Relaxed structures from a DFT study of Ir on Al's site in Al2O3 (R-3c)

They can include metastable forms and reference structures, such as a clean host or a free molecule. Learned potentials proposed many of the starting structures, and made any amorphous part.

A periodic cell (Al75IrO114, charge -2, net moment 2 μB), relaxed in HSE06:
190
Lattice="4.7596 10.9917 -4.3321 7.1393 -9.6178 -4.3321 -11.8989 -1.374 -4.3321" pbc="T T T"
Al -0.01 -0.001 -11.089
Al -0.016 -2.744 -10.589
Al -2.379 1.362 -10.589
Al 2.378 1.373 -10.595
O -3.121 -5.397 -9.758
O -0.914 -4.173 -9.823
O -3.103 -2.875 -9.794
O -0.722 -1.245 -9.794
O -3.324 0.001 -9.794
O 1.472 -0.001 -9.758
O 6.212 0.006 -9.752
O -0.693 1.299 -9.823
O 4.027 1.266 -9.751
O 1.64 -2.857 -9.75
O 4.026 -1.254 -9.747
O 1.654 2.849 -9.749
O -3.109 2.853 -9.75
O -0.929 4.123 -9.748
O -3.132 5.362 -9.738
Al -4.765 -5.496 -8.896
Al -0.002 -5.491 -8.912
Al 2.379 -1.375 -8.896
Al 7.136 -1.373 -8.91
Al -0.007 2.747 -8.912
Al -4.762 2.751 -8.896
Al 4.753 2.751 -8.906
Al -2.419 6.852 -8.902
Al -2.383 -1.373 -8.818
Al -2.387 -4.147 -8.466
Al -4.783 0.018 -8.466
Al 0.022 0.01 -8.466
Al 9.516 0.001 -8.453
Al -4.762 -8.245 -8.423
Al 2.368 -4.114 -8.412
Al 4.758 0.002 -8.423
Al -2.384 4.112 -8.412
Al 2.37 4.114 -8.428
Al -4.767 8.251 -8.421
O -1.535 -2.744 -7.789
O -3.994 -1.422 -7.789
O -1.62 0.047 -7.789
O -3.83 -9.621 -7.597
O -6.417 -8.353 -7.593
O -1.654 -8.356 -7.583
O -4.036 -6.768 -7.581
O 0.723 -6.754 -7.579
O -6.223 -5.508 -7.589
O -1.464 -5.515 -7.596
O 3.299 -5.473 -7.559
O -4.038 -4.252 -7.593
O 0.73 -4.24 -7.58
O 5.492 -4.225 -7.578
O -6.422 -2.636 -7.58
O 3.118 -2.631 -7.589
O 7.865 -2.638 -7.595
O 0.938 -1.367 -7.593
O 5.679 -1.377 -7.593
O 10.441 -1.374 -7.609
O -6.429 -0.098 -7.596
O 3.116 -0.108 -7.581
O 7.863 -0.113 -7.609
O -4.048 1.499 -7.593
O 0.745 1.493 -7.596
O 5.483 1.497 -7.597
O 10.244 1.489 -7.609
O 3.3 2.749 -7.583
O 8.056 2.75 -7.595
O -6.228 2.756 -7.581
O -1.456 2.756 -7.58
O -4.044 4.02 -7.589
O 0.724 4.007 -7.579
O 5.482 4.015 -7.578
O -6.411 5.611 -7.593
O -1.673 5.597 -7.559
O 3.105 5.596 -7.581
O -3.85 6.873 -7.579
O -6.412 8.134 -7.595
O -1.669 8.127 -7.569
O -4.028 9.731 -7.578
O 0.901 6.837 -7.512
Al 9.518 -2.74 -6.757
Al 7.142 1.37 -6.757
Al -7.138 -6.876 -6.732
Al -2.388 -6.87 -6.737
Al 2.369 -6.851 -6.722
Al -4.712 -2.715 -6.742
Al -0.056 -2.719 -6.742
Al 4.76 -2.74 -6.732
Al -2.381 1.315 -6.742
Al -7.141 1.379 -6.737
Al 2.38 1.371 -6.737
Al -4.771 5.496 -6.732
Al -0.015 5.481 -6.722
Al 4.752 5.497 -6.736
Al -2.38 9.622 -6.736
Al 2.382 -9.603 -6.261
Al -0.003 -5.484 -6.268
Al 4.764 -5.495 -6.255
Al -7.133 -1.379 -6.268
Al 7.146 -1.363 -6.257
Al -9.525 2.749 -6.263
Al -0.013 2.743 -6.268
Al 4.758 2.751 -6.263
Al -2.386 6.877 -6.255
Al 2.362 6.868 -6.261
Al 7.133 6.865 -6.255
Al -4.77 -5.473 -6.243
Al 2.362 -1.391 -6.243
Al -4.74 2.745 -6.243
Ir -2.383 -1.373 -6.119
O 6.357 0.128 -5.491
O 4.032 -9.728 -5.426
O 1.639 -8.13 -5.399
O 6.413 -8.132 -5.42
O -0.92 -6.871 -5.419
O 3.839 -6.859 -5.403
O -3.111 -5.648 -5.408
O 1.65 -5.619 -5.407
O 6.415 -5.609 -5.415
O -5.596 -4.062 -5.415
O -0.722 -4.021 -5.417
O 4.058 -4.016 -5.406
O 1.552 -2.812 -5.415
O -8.076 -2.743 -5.407
O 6.22 -2.741 -5.418
O -10.246 -1.478 -5.399
O -5.506 -1.488 -5.417
O 4.03 -1.488 -5.416
O -7.875 0.109 -5.419
O 1.683 0.133 -5.408
O -10.441 1.374 -5.419
O -5.72 1.394 -5.408
O -0.92 1.389 -5.417
O 3.841 1.386 -5.417
O -7.884 2.637 -5.417
O 1.647 2.642 -5.419
O 6.4 2.653 -5.426
O -3.104 2.754 -5.415
O -5.489 4.238 -5.416
O -0.722 4.242 -5.407
O 4.025 4.232 -5.419
O -3.314 5.526 -5.406
O 1.458 5.489 -5.399
O 6.209 5.491 -5.415
O -0.743 6.758 -5.403
O 4.025 6.754 -5.42
O 6.414 8.347 -5.403
O 1.645 8.359 -5.426
O 3.833 9.615 -5.426
O -3.495 -3.018 -5.335
O -0.402 -1.514 -5.335
O -3.251 0.412 -5.335
Al 4.757 -8.243 -4.578
Al -2.368 -4.141 -4.571
Al 2.412 -4.143 -4.57
Al -9.518 0.003 -4.574
Al -4.787 -0.002 -4.571
Al 0.007 0.023 -4.571
Al 4.76 -0.002 -4.58
Al 2.376 4.118 -4.574
Al -2.381 4.164 -4.57
Al 4.756 8.244 -4.578
Al 2.373 -6.876 -4.089
Al -4.786 -2.801 -4.083
Al 0.056 -2.741 -4.083
Al 4.767 -2.743 -4.08
Al -7.146 1.384 -4.096
Al -2.418 1.422 -4.083
Al 2.387 1.373 -4.096
Al 0.005 5.497 -4.089
Al 4.755 5.497 -4.091
O -1.644 -2.874 -3.256
O -4.053 -1.263 -3.256
O -1.452 0.018 -3.256
O 3.104 2.861 -3.251
O 3.097 5.378 -3.265
O 3.109 -5.393 -3.246
O 0.932 -4.131 -3.237
O 3.125 -2.87 -3.227
O 0.764 -1.261 -3.18
O -6.231 0.007 -3.249
O 3.303 0.001 -3.247
O -4.054 1.296 -3.18
O 0.737 1.269 -3.249
O -1.652 2.877 -3.237
O 0.917 4.117 -3.246
Al -2.383 -1.373 -2.462
Al 2.396 -1.376 -2.39
Al -0.001 2.745 -2.404
Al 0.007 -0.011 -1.929

A periodic cell (Al75IrO114, charge -3, net moment 1 μB), relaxed in HSE06:
190
Lattice="4.7596 10.9917 -4.3321 7.1393 -9.6178 -4.3321 -11.8989 -1.374 -4.3321" pbc="T T T"
Al -0.021 -0.021 -11.094
Al -0.022 -2.746 -10.593
Al -2.378 1.341 -10.595
Al 2.38 1.35 -10.603
O -3.106 -5.412 -9.761
O -0.91 -4.173 -9.807
O -3.101 -2.886 -9.777
O -0.718 -1.259 -9.778
O 4.016 -1.262 -9.752
O -3.319 -0.008 -9.775
O 1.471 -0.01 -9.755
O -0.696 1.288 -9.816
O 4.021 1.262 -9.751
O 1.662 2.819 -9.752
O -3.1 2.85 -9.753
O -0.922 4.112 -9.754
O 1.636 -2.866 -9.743
O 6.17 0.003 -9.701
O -3.128 5.357 -9.744
Al -4.757 -5.508 -8.914
Al 0.002 -5.496 -8.914
Al 2.374 -1.384 -8.903
Al 7.143 -1.375 -8.897
Al -4.755 2.74 -8.903
Al 0.001 2.734 -8.924
Al 4.763 2.738 -8.912
Al -2.424 6.846 -8.904
Al -2.375 -1.386 -8.756
Al 9.523 -0.007 -8.589
Al -2.379 -4.141 -8.463
Al -4.761 -0.001 -8.464
Al 0.013 -0.006 -8.467
Al -4.76 -8.261 -8.426
Al 2.357 -4.117 -8.408
Al 4.758 -0.008 -8.422
Al -2.381 4.115 -8.424
Al 2.379 4.076 -8.432
Al -4.766 8.244 -8.425
O -1.606 -0.019 -7.751
O -1.602 -2.724 -7.728
O -3.955 -1.421 -7.744
O -3.825 -9.636 -7.599
O -6.413 -8.357 -7.596
O -1.649 -8.367 -7.594
O -4.032 -6.79 -7.584
O 0.74 -6.76 -7.587
O -6.228 -5.525 -7.595
O -1.461 -5.525 -7.596
O -4.058 -4.292 -7.638
O 0.717 -4.235 -7.579
O 5.497 -4.214 -7.581
O -6.421 -2.653 -7.594
O 7.855 -2.662 -7.561
O 3.111 -2.639 -7.58
O 0.933 -1.378 -7.588
O 5.672 -1.386 -7.583
O 10.455 -1.381 -7.599
O -6.414 -0.115 -7.594
O 3.114 -0.119 -7.582
O 7.864 -0.125 -7.598
O -4.027 1.513 -7.621
O 0.749 1.487 -7.602
O 5.486 1.491 -7.589
O 10.244 1.486 -7.601
O 3.308 2.729 -7.585
O -6.215 2.751 -7.581
O -1.441 2.759 -7.6
O 8.051 2.764 -7.567
O -4.035 4.025 -7.593
O 0.732 4 -7.58
O 5.485 4.007 -7.583
O -6.399 5.6 -7.59
O -1.663 5.59 -7.563
O 3.113 5.552 -7.587
O -3.85 6.863 -7.587
O -6.384 8.123 -7.569
O -1.68 8.107 -7.581
O -4.02 9.723 -7.586
O 3.299 -5.468 -7.548
O 0.925 6.838 -7.542
Al -4.718 -2.759 -6.807
Al -0.121 -2.698 -6.753
Al 9.523 -2.732 -6.758
Al -2.316 1.318 -6.838
Al 7.159 1.353 -6.758
Al -7.137 -6.89 -6.738
Al -2.379 -6.891 -6.744
Al 2.387 -6.879 -6.732
Al 4.762 -2.737 -6.731
Al -7.119 1.371 -6.74
Al 2.383 1.358 -6.741
Al -4.768 5.496 -6.729
Al 0.002 5.493 -6.725
Al 4.751 5.487 -6.736
Al -2.363 9.623 -6.74
Al -4.762 -5.498 -6.257
Al 0.009 -5.491 -6.277
Al 4.767 -5.498 -6.253
Al -7.138 -1.392 -6.274
Al 2.358 -1.401 -6.255
Al 7.159 -1.37 -6.26
Al -9.508 2.745 -6.267
Al 4.77 2.737 -6.265
Al 0.014 2.761 -6.271
Al -2.381 6.884 -6.262
Al 7.134 6.858 -6.259
Al 2.408 -9.64 -6.196
Al -4.707 2.746 -6.244
Al 2.37 6.914 -6.217
O -3.445 -3.224 -5.484
Ir -2.765 -1.346 -5.492
O 6.366 0.114 -5.477
O 4.007 -9.682 -5.366
O 1.648 -8.134 -5.406
O 6.426 -8.123 -5.413
O -0.908 -6.889 -5.43
O 3.842 -6.862 -5.41
O -3.106 -5.711 -5.411
O 1.654 -5.624 -5.412
O 6.421 -5.61 -5.421
O -5.599 -4.084 -5.425
O -0.715 -4.036 -5.42
O 4.049 -4.019 -5.408
O -8.078 -2.754 -5.418
O 1.522 -2.794 -5.403
O 6.211 -2.751 -5.419
O -10.24 -1.487 -5.412
O -5.52 -1.533 -5.415
O -0.524 -1.501 -5.369
O 4.022 -1.496 -5.417
O -7.866 0.101 -5.429
O 1.682 0.121 -5.418
O -3.175 0.594 -5.445
O -10.428 1.37 -5.422
O -5.691 1.377 -5.417
O -0.877 1.417 -5.433
O 3.845 1.372 -5.418
O -7.865 2.627 -5.419
O 1.669 2.641 -5.426
O 6.402 2.639 -5.421
O -3.094 2.846 -5.399
O -5.484 4.235 -5.414
O 4.038 4.218 -5.419
O -0.706 4.254 -5.41
O 1.47 5.486 -5.405
O 6.22 5.48 -5.421
O -3.315 5.553 -5.403
O 4.043 6.732 -5.411
O -0.739 6.756 -5.409
O 6.42 8.339 -5.41
O 3.9 9.612 -5.369
O 1.627 8.289 -5.346
Al 4.76 -8.255 -4.571
Al -2.338 -4.232 -4.559
Al 2.402 -4.147 -4.573
Al -9.512 -0.007 -4.582
Al -4.737 -0.009 -4.565
Al 0.017 0.029 -4.589
Al 4.764 -0.013 -4.586
Al 2.392 4.119 -4.577
Al -2.368 4.222 -4.567
Al 4.758 8.244 -4.57
Al 2.378 -6.882 -4.09
Al -4.788 -2.827 -4.129
Al 0.067 -2.752 -4.116
Al 4.763 -2.762 -4.088
Al -7.132 1.371 -4.099
Al 2.397 1.372 -4.095
Al -2.377 1.52 -4.132
Al 0.022 5.497 -4.089
Al 4.767 5.494 -4.091
O 3.112 -5.397 -3.252
O 3.309 -0.01 -3.253
O 0.764 1.273 -3.254
O 3.124 2.857 -3.254
O 0.933 4.11 -3.252
O 3.109 5.373 -3.263
O 0.939 -4.143 -3.246
O -1.58 -2.957 -3.219
O 3.12 -2.873 -3.235
Al -2.447 -1.367 -3.174
O 0.751 -1.263 -3.215
O -6.238 0.017 -3.25
O -1.408 0.112 -3.242
O -4.02 1.257 -3.217
O -1.628 2.909 -3.234
O -4.235 -1.349 -3.06
Al 2.38 -1.379 -2.396
Al 0.02 2.733 -2.403
Al -0.031 -0.041 -1.905
